Relaxed structures: Pnma PtGe(011) on Fm-3m Ac(111)

2 cells of PtGe(011) on 6 of Ac(111), with [01-1] along [1-21]; the film is strained by +4.2% and −2.9% in the plane and −1.4% along its normal. The learned potential PET-MAD placed the film on the substrate, for up to three pairs of terminations. DFT then relaxed up to 6 Å on each side of the interface, with the rest of the substrate held and the rest of the film rigid, and the same atoms of each slab alone.

The interface (24 Ac, 32 Ge and 32 Pt atoms), relaxed in r2SCAN+rVV10:
88
Lattice="0 6.9286 0 -12.0007 0 0 0 0 35.84" pbc="T T F"
Ac -8.033 0.014 6.551
Ac -4.032 0.014 6.551
Ac -0.032 0.014 6.551
Ac -10.033 3.478 6.551
Ac -6.033 3.478 6.551
Ac -2.032 3.478 6.551
Ac -10.016 1.153 9.643
Ac -6.016 1.153 9.643
Ac -2.015 1.153 9.643
Ac -8.016 4.617 9.643
Ac -4.015 4.617 9.643
Ac -0.015 4.617 9.643
Ac -8.091 2.312 12.913
Ac -3.847 2.275 12.894
Ac -11.927 2.417 12.89
Ac -9.848 5.772 12.909
Ac -2.091 5.753 12.901
Ac -6.027 5.88 12.89
Ac -5.901 3.297 15.794
Ac -11.977 6.766 15.806
Ac -2.028 3.198 16.416
Ac -3.851 6.662 16.404
Ac -9.757 3.814 16.643
Ac -8.113 0.35 16.662
Ge -11.514 1.589 18.29
Ge -5.579 1.594 18.335
Ge -6.318 5.05 18.285
Ge -0.262 5.057 18.342
Pt -1.584 0.211 18.942
Pt -4.225 3.673 18.877
Pt -7.51 2.955 19.085
Pt -10.321 6.414 19.08
Pt -1.4 2.984 19.41
Pt -4.428 6.441 19.401
Pt -7.354 0.097 19.63
Pt -10.472 3.56 19.624
Ge -3.345 1.65 20.198
Ge -2.494 5.109 20.212
Ge -9.295 1.504 20.281
Ge -8.534 4.971 20.282
Ge -6.279 3.319 21.342
Ge -11.553 6.782 21.338
Ge -0.222 3.361 21.555
Ge -5.6 6.827 21.552
Pt -1.394 1.295 22.219
Pt -4.428 4.762 22.213
Pt -7.47 1.308 22.312
Pt -10.353 4.773 22.307
Pt -4.353 1.913 22.513
Pt -1.467 5.374 22.525
Pt -10.386 1.882 22.591
Pt -7.437 5.347 22.595
Ge -8.519 3.304 23.477
Ge -2.519 3.304 23.477
Ge -9.307 6.768 23.474
Ge -3.306 6.768 23.474
Ge -6.31 1.522 24.486
Ge -0.31 1.522 24.486
Ge -11.515 4.986 24.483
Ge -5.515 4.986 24.483
Pt -10.433 2.933 25.399
Pt -4.432 2.933 25.399
Pt -7.391 6.397 25.403
Pt -1.391 6.397 25.403
Pt -10.448 0.055 25.672
Pt -4.448 0.055 25.672
Pt -7.378 3.52 25.673
Pt -1.378 3.52 25.673
Ge -8.562 1.48 26.543
Ge -2.562 1.48 26.543
Ge -9.263 4.946 26.545
Ge -3.263 4.946 26.545
Ge -11.542 3.256 27.704
Ge -5.542 3.256 27.704
Ge -6.283 6.723 27.708
Ge -0.283 6.723 27.708
Pt -10.327 1.191 28.411
Pt -4.327 1.191 28.411
Pt -7.498 4.657 28.41
Pt -1.498 4.657 28.41
Pt -7.424 1.852 28.7
Pt -1.423 1.852 28.7
Pt -10.407 5.315 28.705
Pt -4.407 5.315 28.705
Ge -9.374 3.224 29.587
Ge -3.374 3.224 29.587
Ge -8.448 6.687 29.584
Ge -2.447 6.687 29.584

The strained slab of Pnma PtGe(011) alone (32 Ge and 32 Pt atoms), relaxed in r2SCAN+rVV10:
64
Lattice="0 6.9286 0 -12.0007 0 0 0 0 25.6" pbc="T T F"
Ge -11.498 1.553 7.103
Ge -5.497 1.553 7.103
Ge -6.268 5.017 7.102
Ge -0.268 5.017 7.102
Pt -7.336 2.953 8.143
Pt -1.336 2.953 8.143
Pt -10.43 6.417 8.142
Pt -4.43 6.417 8.143
Pt -7.299 0.151 8.338
Pt -1.299 0.151 8.338
Pt -10.467 3.615 8.338
Pt -4.466 3.615 8.338
Ge -9.26 1.555 9.014
Ge -3.26 1.555 9.015
Ge -8.505 5.019 9.015
Ge -2.505 5.019 9.015
Ge -6.201 3.307 10.271
Ge -0.2 3.307 10.271
Ge -11.565 6.772 10.271
Ge -5.565 6.772 10.271
Pt -7.407 1.28 11.11
Pt -1.407 1.28 11.11
Pt -10.358 4.745 11.107
Pt -4.357 4.745 11.107
Pt -10.343 1.855 11.368
Pt -4.343 1.855 11.368
Pt -7.422 5.319 11.37
Pt -1.421 5.319 11.37
Ge -8.489 3.271 12.295
Ge -2.489 3.271 12.295
Ge -9.277 6.735 12.292
Ge -3.276 6.735 12.292
Ge -6.281 1.488 13.304
Ge -0.28 1.488 13.304
Ge -11.486 4.952 13.302
Ge -5.485 4.952 13.302
Pt -10.403 2.9 14.217
Pt -4.402 2.9 14.217
Pt -7.361 6.364 14.221
Pt -1.361 6.364 14.221
Pt -10.419 0.022 14.49
Pt -4.418 0.022 14.49
Pt -7.349 3.487 14.491
Pt -1.348 3.487 14.491
Ge -8.532 1.447 15.361
Ge -2.532 1.447 15.361
Ge -9.233 4.913 15.363
Ge -3.233 4.913 15.363
Ge -11.513 3.223 16.522
Ge -5.512 3.223 16.522
Ge -6.253 6.69 16.526
Ge -0.253 6.69 16.526
Pt -10.297 1.158 17.229
Pt -4.297 1.158 17.229
Pt -7.468 4.623 17.229
Pt -1.468 4.623 17.229
Pt -7.394 1.819 17.518
Pt -1.394 1.819 17.518
Pt -10.377 5.282 17.523
Pt -4.377 5.282 17.523
Ge -9.345 3.191 18.405
Ge -3.344 3.191 18.405
Ge -8.418 6.654 18.402
Ge -2.418 6.654 18.402
